Relaxed crystal structures

Li2CoMnO4 (P2/c), relaxed in r2SCAN+U:
{"group": "P2/c", "cell": {"a": 5.033, "b": 5.917, "c": 4.991, "beta": 109.38}, "sites": [["Li", "2e", 0, 0.1279, 0.25], ["Li", "2e", 0, 0.6297, 0.25], ["Co", "2f", 0.5, 0.8785, 0.25], ["Mn", "2f", 0.5, 0.3745, 0.25], ["O", "4g", 0.266, 0.148, 0.0233], ["O", "4g", 0.2796, 0.3922, 0.4979]]}

BeMnSiO4 (Pc), relaxed in r2SCAN+U:
{"group": "Pn", "cell": {"a": 6.393, "b": 4.983, "c": 4.855, "beta": 90.15}, "sites": [["Mn", "2a", 0.125, 0.1761, 0.48], ["Be", "2a", 0.1265, 0.8133, -0.0105], ["Si", "2a", 0.376, 0.3173, -0.0115], ["O", "2a", 0.0777, 0.7939, 0.3192], ["O", "2a", 0.4167, 0.2696, 0.3168], ["O", "2a", 0.1747, 0.1325, 0.9039], ["O", "2a", 0.3368, 0.6328, 0.9215]]}
